Relaxed surfaces of AgP2 (P21/c)

Miller indices refer to the conventional cell with roughly a = 6.2 Å, b = 5.1 Å, c = 7.8 Å, beta = 113.5°. A slab's termination, or an adsorbate's site, needn't be the most stable one. Unless it was free, the lattice is the bulk crystal's, which may come from another functional.

A (100) slab (8 Ag and 16 P atoms), relaxed in r2SCAN:
24
Lattice="5.0833 0 0 0 7.843 0 0 0 24.1849" pbc="T T F"
Ag 2.391 2.483 7.495
Ag 0.151 6.404 7.495
P 3.912 0.568 7.924
P 3.713 4.49 7.924
P 0.45 1.784 8.747
P 2.091 5.706 8.747
P 4.597 3.572 9.737
P 3.028 7.493 9.737
P 1.383 0.88 10.523
P 1.159 4.802 10.523
Ag 2.795 2.799 11.285
Ag 4.83 6.721 11.285
Ag 0.254 1.122 12.9
Ag 2.288 5.044 12.9
P 3.924 3.041 13.662
P 3.701 6.963 13.662
P 2.055 0.35 14.448
P 0.487 4.271 14.448
P 2.992 2.137 15.438
P 4.633 6.059 15.438
P 1.371 3.353 16.261
P 1.171 7.275 16.261
Ag 4.933 1.439 16.69
Ag 2.692 5.36 16.69
